Relaxed crystal structures

GdHf7O15F (P1), relaxed in r2SCAN:
{"group": "P1", "cell": {"a": 10.403, "b": 5.216, "c": 5.356, "alpha": 90.02, "beta": 99.58, "gamma": 90.19}, "sites": [["Gd", "1a", 0.1136, 0.0323, 0.2823], ["Hf", "1a", 0.3885, 0.5421, 0.2026], ["Hf", "1a", 0.4034, 0.9454, 0.7117], ["Hf", "1a", 0.1026, 0.4782, 0.8005], ["Hf", "1a", 0.613, 0.0425, 0.2908], ["Hf", "1a", 0.8854, 0.5378, 0.2125], ["Hf", "1a", 0.8842, 0.9607, 0.7058], ["Hf", "1a", 0.6164, 0.4562, 0.7913], ["O", "1a", 0.0179, 0.7429, 0.528], ["O", "1a", 0.4792, 0.2399, 0.9738], ["O", "1a", 0.4762, 0.2583, 0.474], ["O", "1a", 0.0156, 0.7404, 0.0085], ["O", "1a", 0.5368, 0.7436, 0.5302], ["O", "1a", 0.9679, 0.2475, 0.9697], ["O", "1a", 0.9774, 0.2679, 0.494], ["O", "1a", 0.5267, 0.7531, 0.0215], ["F", "1a", 0.2323, 0.1975, 0.6655], ["O", "1a", 0.2798, 0.6991, 0.8492], ["O", "1a", 0.3024, 0.8248, 0.3665], ["O", "1a", 0.2194, 0.351, 0.1354], ["O", "1a", 0.7156, 0.1742, 0.6457], ["O", "1a", 0.7799, 0.6778, 0.8542], ["O", "1a", 0.7827, 0.83, 0.3478], ["O", "1a", 0.7175, 0.3253, 0.1511]]}

GdHf6TaO16 (P1), relaxed in r2SCAN:
{"group": "P1", "cell": {"a": 10.314, "b": 5.2, "c": 5.341, "alpha": 89.88, "beta": 99.02, "gamma": 89.12}, "sites": [["Gd", "1a", 0.1123, 0.0316, 0.2862], ["Ta", "1a", 0.3869, 0.5445, 0.2056], ["Hf", "1a", 0.3908, 0.9628, 0.719], ["Hf", "1a", 0.1077, 0.4566, 0.788], ["Hf", "1a", 0.6139, 0.0439, 0.2957], ["Hf", "1a", 0.8862, 0.537, 0.2086], ["Hf", "1a", 0.8873, 0.9571, 0.7079], ["Hf", "1a", 0.6153, 0.4644, 0.7935], ["O", "1a", 0.021, 0.73, 0.5243], ["O", "1a", 0.4768, 0.247, 0.977], ["O", "1a", 0.4706, 0.2775, 0.4648], ["O", "1a", 0.0166, 0.7382, 0.0064], ["O", "1a", 0.5342, 0.7539, 0.5351], ["O", "1a", 0.9717, 0.2462, 0.968], ["O", "1a", 0.9671, 0.2606, 0.4866], ["O", "1a", 0.5204, 0.754, 0.0368], ["O", "1a", 0.2223, 0.171, 0.6747], ["O", "1a", 0.2885, 0.6734, 0.8536], ["O", "1a", 0.3052, 0.819, 0.3554], ["O", "1a", 0.2277, 0.3608, 0.1557], ["O", "1a", 0.7118, 0.1739, 0.6494], ["O", "1a", 0.7773, 0.6812, 0.8547], ["O", "1a", 0.7833, 0.83, 0.3504], ["O", "1a", 0.7157, 0.3286, 0.1514]]}

GdHf6NbO16 (P1), relaxed in r2SCAN:
{"group": "P1", "cell": {"a": 10.302, "b": 5.208, "c": 5.337, "alpha": 89.85, "beta": 99, "gamma": 89.25}, "sites": [["Gd", "1a", 0.1114, 0.0328, 0.2865], ["Nb", "1a", 0.3867, 0.5468, 0.2103], ["Hf", "1a", 0.3908, 0.9623, 0.7207], ["Hf", "1a", 0.1077, 0.4579, 0.7875], ["Hf", "1a", 0.6133, 0.0436, 0.2955], ["Hf", "1a", 0.8858, 0.5375, 0.2084], ["Hf", "1a", 0.8869, 0.9575, 0.708], ["Hf", "1a", 0.6146, 0.4628, 0.7942], ["O", "1a", 0.0209, 0.7306, 0.5237], ["O", "1a", 0.4777, 0.2424, 0.9769], ["O", "1a", 0.4709, 0.2764, 0.466], ["O", "1a", 0.0169, 0.739, 0.0062], ["O", "1a", 0.5333, 0.7528, 0.5358], ["O", "1a", 0.9717, 0.2468, 0.9686], ["O", "1a", 0.967, 0.2616, 0.4868], ["O", "1a", 0.5205, 0.7521, 0.0368], ["O", "1a", 0.2214, 0.1685, 0.6779], ["O", "1a", 0.2885, 0.6706, 0.8493], ["O", "1a", 0.3058, 0.8257, 0.35], ["O", "1a", 0.2276, 0.366, 0.1595], ["O", "1a", 0.7116, 0.1727, 0.6504], ["O", "1a", 0.7773, 0.68, 0.8539], ["O", "1a", 0.7833, 0.8312, 0.3496], ["O", "1a", 0.7155, 0.329, 0.1526]]}

GdHf6TaO16 (P1), relaxed in r2SCAN:
{"group": "P1", "cell": {"a": 5.146, "b": 5.212, "c": 10.654, "alpha": 90.07, "beta": 98.9, "gamma": 89.25}, "sites": [["Gd", "1a", 0.2262, 0.0287, 0.1431], ["Ta", "1a", 0.7748, 0.5333, 0.1041], ["Hf", "1a", 0.7844, 0.9547, 0.3588], ["Hf", "1a", 0.2327, 0.4553, 0.3988], ["Hf", "1a", 0.224, 0.0439, 0.6458], ["Hf", "1a", 0.7761, 0.5429, 0.6048], ["Hf", "1a", 0.7694, 0.9579, 0.8537], ["Hf", "1a", 0.2195, 0.4608, 0.8927], ["O", "1a", 0.0594, 0.7286, 0.2677], ["O", "1a", 0.957, 0.2417, 0.4892], ["O", "1a", 0.9246, 0.2726, 0.2368], ["O", "1a", 0.0232, 0.7287, 0.0076], ["O", "1a", 0.0511, 0.7453, 0.7619], ["O", "1a", 0.9395, 0.2467, 0.9822], ["O", "1a", 0.9477, 0.2592, 0.737], ["O", "1a", 0.0519, 0.7589, 0.5146], ["O", "1a", 0.4401, 0.1668, 0.3359], ["O", "1a", 0.5732, 0.6698, 0.4258], ["O", "1a", 0.6091, 0.8144, 0.1749], ["O", "1a", 0.4508, 0.3525, 0.0734], ["O", "1a", 0.4258, 0.1669, 0.8278], ["O", "1a", 0.5576, 0.678, 0.9257], ["O", "1a", 0.5699, 0.8331, 0.6748], ["O", "1a", 0.4328, 0.3368, 0.5824]]}

GdHf6TaO16 (P1), relaxed in HSEsol:
{"group": "P1", "cell": {"a": 5.108, "b": 5.192, "c": 10.501, "alpha": 90.16, "beta": 99.03, "gamma": 89.39}, "sites": [["Gd", "1a", 0.2271, 0.0316, 0.1432], ["Ta", "1a", 0.7788, 0.5368, 0.1046], ["Hf", "1a", 0.7835, 0.9552, 0.3576], ["Hf", "1a", 0.23, 0.4545, 0.3988], ["Hf", "1a", 0.2236, 0.0431, 0.6463], ["Hf", "1a", 0.7762, 0.5425, 0.6044], ["Hf", "1a", 0.7714, 0.9603, 0.8537], ["Hf", "1a", 0.2212, 0.463, 0.8935], ["O", "1a", 0.055, 0.7231, 0.2634], ["O", "1a", 0.9558, 0.2409, 0.4911], ["O", "1a", 0.926, 0.2718, 0.2392], ["O", "1a", 0.0257, 0.7345, 0.0056], ["O", "1a", 0.0514, 0.7447, 0.76], ["O", "1a", 0.9386, 0.2522, 0.9848], ["O", "1a", 0.9482, 0.26, 0.739], ["O", "1a", 0.0519, 0.7594, 0.5121], ["O", "1a", 0.4363, 0.1586, 0.34], ["O", "1a", 0.5748, 0.6626, 0.4226], ["O", "1a", 0.6126, 0.8269, 0.1704], ["O", "1a", 0.4479, 0.3638, 0.0782], ["O", "1a", 0.422, 0.1588, 0.8322], ["O", "1a", 0.5651, 0.6695, 0.923], ["O", "1a", 0.5736, 0.8408, 0.6722], ["O", "1a", 0.4288, 0.3441, 0.5858]]}

EuHf6WO16 (P1), relaxed in r2SCAN:
{"group": "P1", "cell": {"a": 5.176, "b": 5.121, "c": 11.009, "alpha": 89.78, "beta": 95.92, "gamma": 87.69}, "sites": [["Eu", "1a", 0.228, -0.0108, 0.1357], ["W", "1a", 0.7326, 0.4977, 0.0879], ["Hf", "1a", 0.7872, 0.9726, 0.3619], ["Hf", "1a", 0.2639, 0.4753, 0.4052], ["Hf", "1a", 0.2266, 0.0445, 0.6416], ["Hf", "1a", 0.777, 0.5443, 0.6063], ["Hf", "1a", 0.738, 0.9507, 0.8532], ["Hf", "1a", 0.1924, 0.4578, 0.8844], ["O", "1a", 0.0849, 0.7605, 0.2979], ["O", "1a", 0.9708, 0.2522, 0.4782], ["O", "1a", 0.8918, 0.277, 0.2091], ["O", "1a", -0.0268, 0.7026, 0.007], ["O", "1a", 0.032, 0.7501, 0.7678], ["O", "1a", 0.9181, 0.2322, 0.9649], ["O", "1a", 0.9448, 0.2572, 0.727], ["O", "1a", 0.0549, 0.7583, 0.5309], ["O", "1a", 0.4495, 0.1997, 0.3181], ["O", "1a", 0.5803, 0.7056, 0.4413], ["O", "1a", 0.631, 0.7598, 0.1866], ["O", "1a", 0.4325, 0.3228, 0.0506], ["O", "1a", 0.4249, 0.1992, 0.8091], ["O", "1a", 0.4994, 0.7155, 0.9367], ["O", "1a", 0.5487, 0.801, 0.6883], ["O", "1a", 0.4537, 0.3099, 0.5698]]}

CaHf6WO16 (P1), no spin, relaxed in r2SCAN:
{"group": "P1", "cell": {"a": 5.144, "b": 5.112, "c": 10.942, "alpha": 89.2, "beta": 96.56, "gamma": 88.03}, "sites": [["Ca", "1a", 0.2209, 0.0038, 0.1415], ["W", "1a", 0.7352, 0.5037, 0.0894], ["Hf", "1a", 0.7855, 0.9753, 0.3618], ["Hf", "1a", 0.2568, 0.4764, 0.3992], ["Hf", "1a", 0.2271, 0.0429, 0.6413], ["Hf", "1a", 0.7756, 0.5429, 0.6053], ["Hf", "1a", 0.7503, 0.9509, 0.8532], ["Hf", "1a", 0.1988, 0.4501, 0.8868], ["O", "1a", 0.0774, 0.7701, 0.2934], ["O", "1a", 0.9666, 0.2539, 0.4781], ["O", "1a", 0.9031, 0.2916, 0.2122], ["O", "1a", -0.0093, 0.7022, 0.0138], ["O", "1a", 0.0393, 0.7453, 0.7685], ["O", "1a", 0.9257, 0.2296, 0.969], ["O", "1a", 0.9442, 0.2528, 0.7286], ["O", "1a", 0.0524, 0.76, 0.5283], ["O", "1a", 0.4488, 0.2034, 0.3151], ["O", "1a", 0.5761, 0.7045, 0.4379], ["O", "1a", 0.6148, 0.7584, 0.1813], ["O", "1a", 0.4453, 0.3104, 0.0524], ["O", "1a", 0.4272, 0.1904, 0.8106], ["O", "1a", 0.5204, 0.6945, 0.9319], ["O", "1a", 0.5544, 0.8046, 0.6855], ["O", "1a", 0.4497, 0.3122, 0.568]]}

GdHf7HO15 (P1), relaxed in r2SCAN:
{"group": "P1", "cell": {"a": 10.386, "b": 5.208, "c": 5.347, "alpha": 90.38, "beta": 99.69, "gamma": 90.03}, "sites": [["Gd", "1a", 0.1143, 0.0327, 0.2857], ["Hf", "1a", 0.3895, 0.5416, 0.2019], ["Hf", "1a", 0.4007, 0.9478, 0.7104], ["Hf", "1a", 0.104, 0.4734, 0.7992], ["Hf", "1a", 0.6133, 0.0427, 0.2912], ["Hf", "1a", 0.8861, 0.537, 0.2121], ["Hf", "1a", 0.8847, 0.9584, 0.7077], ["Hf", "1a", 0.6157, 0.4574, 0.7912], ["O", "1a", 0.018, 0.7406, 0.5276], ["O", "1a", 0.4779, 0.2421, 0.9723], ["O", "1a", 0.4757, 0.259, 0.4738], ["O", "1a", 0.0165, 0.7385, 0.0093], ["O", "1a", 0.5359, 0.7444, 0.5294], ["O", "1a", 0.9679, 0.2464, 0.9716], ["O", "1a", 0.9791, 0.2662, 0.4966], ["O", "1a", 0.5259, 0.7545, 0.0217], ["H", "1a", 0.2325, 0.1921, 0.6608], ["O", "1a", 0.2791, 0.6967, 0.8459], ["O", "1a", 0.3012, 0.8246, 0.3653], ["O", "1a", 0.2216, 0.3435, 0.129], ["O", "1a", 0.7159, 0.1745, 0.6466], ["O", "1a", 0.7798, 0.6779, 0.8551], ["O", "1a", 0.7826, 0.8297, 0.3483], ["O", "1a", 0.7171, 0.3259, 0.1516]]}

GdPaHf6O16 (P1), relaxed in r2SCAN:
{"group": "P1", "cell": {"a": 5.209, "b": 5.262, "c": 10.741, "alpha": 90.07, "beta": 98.5, "gamma": 89.65}, "sites": [["Gd", "1a", 0.2299, 0.0176, 0.1465], ["Pa", "1a", 0.7688, 0.5204, 0.1039], ["Hf", "1a", 0.7938, 0.9598, 0.3631], ["Hf", "1a", 0.2404, 0.4498, 0.4013], ["Hf", "1a", 0.224, 0.0438, 0.6459], ["Hf", "1a", 0.7762, 0.5429, 0.6023], ["Hf", "1a", 0.7622, 0.9544, 0.8468], ["Hf", "1a", 0.2069, 0.4608, 0.8864], ["O", "1a", 0.0679, 0.7243, 0.2735], ["O", "1a", 0.9631, 0.2431, 0.4953], ["O", "1a", 0.9596, 0.2507, 0.2539], ["O", "1a", 0.0223, 0.743, -0.005], ["O", "1a", 0.0412, 0.7422, 0.7558], ["O", "1a", 0.9279, 0.236, 0.9784], ["O", "1a", 0.9454, 0.2584, 0.7369], ["O", "1a", 0.0544, 0.7612, 0.5154], ["O", "1a", 0.4575, 0.1715, 0.3383], ["O", "1a", 0.5811, 0.6642, 0.4236], ["O", "1a", 0.6241, 0.8556, 0.1743], ["O", "1a", 0.3911, 0.3756, 0.0744], ["O", "1a", 0.4202, 0.1647, 0.828], ["O", "1a", 0.5437, 0.6741, 0.9143], ["O", "1a", 0.5675, 0.8367, 0.6695], ["O", "1a", 0.4349, 0.3374, 0.5834]]}

CmHf6TaO16 (P1), relaxed in r2SCAN:
{"group": "P1", "cell": {"a": 5.178, "b": 5.155, "c": 10.91, "alpha": 89.99, "beta": 97.33, "gamma": 88.12}, "sites": [["Cm", "1a", 0.2302, 0.0045, 0.1397], ["Ta", "1a", 0.7482, 0.5074, 0.0921], ["Hf", "1a", 0.7893, 0.9614, 0.3637], ["Hf", "1a", 0.2507, 0.4648, 0.4002], ["Hf", "1a", 0.2251, 0.0446, 0.6423], ["Hf", "1a", 0.7751, 0.5423, 0.6055], ["Hf", "1a", 0.7504, 0.9517, 0.8525], ["Hf", "1a", 0.2032, 0.4585, 0.8861], ["O", "1a", 0.0933, 0.769, 0.2947], ["O", "1a", 0.9689, 0.2475, 0.4829], ["O", "1a", 0.9294, 0.2916, 0.2241], ["O", "1a", -0.0035, 0.7116, 0.0069], ["O", "1a", 0.0379, 0.7481, 0.7655], ["O", "1a", 0.9314, 0.2334, 0.9715], ["O", "1a", 0.9464, 0.2561, 0.7306], ["O", "1a", 0.0497, 0.7569, 0.5262], ["O", "1a", 0.4584, 0.1974, 0.3195], ["O", "1a", 0.5758, 0.6936, 0.4374], ["O", "1a", 0.63, 0.7813, 0.1875], ["O", "1a", 0.4395, 0.3258, 0.0545], ["O", "1a", 0.4303, 0.1943, 0.8119], ["O", "1a", 0.5179, 0.7085, 0.9336], ["O", "1a", 0.5532, 0.8064, 0.6848], ["O", "1a", 0.4483, 0.312, 0.5698]]}

GdHf6NbO16 (P1), relaxed in r2SCAN:
{"group": "P1", "cell": {"a": 5.158, "b": 5.157, "c": 10.841, "alpha": 89.81, "beta": 97.84, "gamma": 88.65}, "sites": [["Gd", "1a", 0.2257, 0.015, 0.1408], ["Nb", "1a", 0.7534, 0.5165, 0.0985], ["Hf", "1a", 0.7877, 0.9623, 0.3619], ["Hf", "1a", 0.2448, 0.464, 0.3978], ["Hf", "1a", 0.2252, 0.0451, 0.6428], ["Hf", "1a", 0.7746, 0.5435, 0.6053], ["Hf", "1a", 0.7566, 0.9532, 0.8537], ["Hf", "1a", 0.2095, 0.4573, 0.888], ["O", "1a", 0.0784, 0.7595, 0.2847], ["O", "1a", 0.9644, 0.2479, 0.4834], ["O", "1a", 0.928, 0.2816, 0.2282], ["O", "1a", 0.0058, 0.7124, 0.0109], ["O", "1a", 0.0412, 0.7479, 0.7655], ["O", "1a", 0.9442, 0.2301, 0.9744], ["O", "1a", 0.9478, 0.2569, 0.7314], ["O", "1a", 0.0495, 0.7583, 0.5223], ["O", "1a", 0.4523, 0.1942, 0.3197], ["O", "1a", 0.5713, 0.6932, 0.435], ["O", "1a", 0.6091, 0.7818, 0.1863], ["O", "1a", 0.4533, 0.3196, 0.0563], ["O", "1a", 0.4339, 0.1931, 0.8131], ["O", "1a", 0.5261, 0.7054, 0.9334], ["O", "1a", 0.5555, 0.8097, 0.6833], ["O", "1a", 0.4456, 0.315, 0.5698]]}

GdHf6NbO16 (P1), relaxed in r2SCAN:
{"group": "P1", "cell": {"a": 5.148, "b": 5.212, "c": 10.608, "alpha": 90.37, "beta": 98.95, "gamma": 89.64}, "sites": [["Gd", "1a", 0.2323, 0.0242, 0.1411], ["Hf", "1a", 0.7811, 0.5262, 0.1022], ["Nb", "1a", 0.7823, 0.9458, 0.3556], ["Hf", "1a", 0.2268, 0.4467, 0.3969], ["Hf", "1a", 0.2244, 0.0421, 0.6468], ["Hf", "1a", 0.7766, 0.5412, 0.605], ["Hf", "1a", 0.7703, 0.9579, 0.8529], ["Hf", "1a", 0.2203, 0.4656, 0.8944], ["O", "1a", 0.0648, 0.7298, 0.2725], ["O", "1a", 0.955, 0.2271, 0.4882], ["O", "1a", 0.9519, 0.2579, 0.2492], ["O", "1a", 0.0276, 0.7408, -0.0005], ["O", "1a", 0.0481, 0.7456, 0.7559], ["O", "1a", 0.9349, 0.2444, 0.9817], ["O", "1a", 0.9452, 0.2616, 0.7353], ["O", "1a", 0.0492, 0.7534, 0.5088], ["O", "1a", 0.4691, 0.1568, 0.3438], ["O", "1a", 0.5823, 0.6655, 0.417], ["O", "1a", 0.6292, 0.8483, 0.1799], ["O", "1a", 0.4253, 0.371, 0.0792], ["O", "1a", 0.4231, 0.1652, 0.8275], ["O", "1a", 0.554, 0.6805, 0.9209], ["O", "1a", 0.5696, 0.8363, 0.6681], ["O", "1a", 0.4268, 0.3436, 0.5807]]}

GdHf6NbO16 (P1), relaxed in r2SCAN:
{"group": "P1", "cell": {"a": 10.633, "b": 5.088, "c": 5.111, "alpha": 89.36, "beta": 88.84, "gamma": 90.87}, "sites": [["Gd", "1a", 0.001, 0.2413, 0.2771], ["Nb", "1a", 0.9945, 0.7173, 0.7731], ["Hf", "1a", 0.2672, 0.7324, 0.2615], ["Hf", "1a", 0.2403, 0.2539, 0.7631], ["Hf", "1a", 0.5134, 0.2614, 0.2508], ["Hf", "1a", 0.4857, 0.7365, 0.7522], ["Hf", "1a", 0.7598, 0.7481, 0.2419], ["Hf", "1a", 0.7329, 0.2739, 0.7457], ["O", "1a", 0.1843, 0.0473, 0.1052], ["O", "1a", 0.3241, 0.9381, 0.5971], ["O", "1a", 0.4297, 0.9394, 0.0939], ["O", "1a", 0.0779, 0.0152, 0.6328], ["O", "1a", 0.6723, 0.0532, 0.07], ["O", "1a", 0.8252, 1.0189, 0.5168], ["O", "1a", 0.9165, 0.9243, 0.0327], ["O", "1a", 0.5719, 0.058, 0.5849], ["O", "1a", 0.1101, 0.5374, 0.9923], ["O", "1a", 0.3938, 0.4668, 0.5069], ["O", "1a", 0.3588, 0.466, 0.0073], ["O", "1a", 0.1464, 0.5088, 0.509], ["O", "1a", 0.6062, 0.5317, -0.0007], ["O", "1a", 0.8896, 0.5365, 0.5266], ["O", "1a", 0.8517, 0.4619, 1.0106], ["O", "1a", 0.6405, 0.5375, 0.4988]]}

HfO2 (Pca21), no spin, relaxed in r2SCAN:
{"group": "Pca2_1", "cell": {"a": 5.247, "b": 5.03, "c": 5.06}, "sites": [["Hf", "4a", 0.0325, 0.267, 0.25], ["O", "4a", 0.367, 0.07, 0.1102], ["O", "4a", 0.2321, 0.5389, 0]]}
